Relaxed crystal structures

BeUO4 (I41/amd), relaxed in r2SCAN:
{"group": "I4_1/amd", "origin": 2, "cell": {"a": 6.566, "c": 6.072}, "sites": [["U", "4a", 0, 0.75, 0.125], ["Be", "4b", 0, 0.25, 0.375], ["O", "16h", 0, 0.061, 0.1993]]}

Al2UO6 (P42/mnm), relaxed in r2SCAN:
{"group": "P4_2/mnm", "cell": {"a": 4.61, "c": 9.031}, "sites": [["U", "2a", 0, 0, 0], ["Al", "4e", 0, 0, 0.335], ["O", "4f", 0.3204, 0.3204, 0], ["O", "8j", 0.2996, 0.2996, 0.3218]]}

Al2UO6 (C2/m), relaxed in r2SCAN:
{"group": "C2/m", "cell": {"a": 9.474, "b": 3.616, "c": 6.402, "beta": 118.67}, "sites": [["U", "2a", 0, 0, 0], ["Al", "4i", 0.8212, 0, 0.4043], ["O", "4i", 0.976, 0, 0.2968], ["O", "4i", 0.6459, 0, 0.0881], ["O", "4i", 0.2788, 0, 0.3941]]}
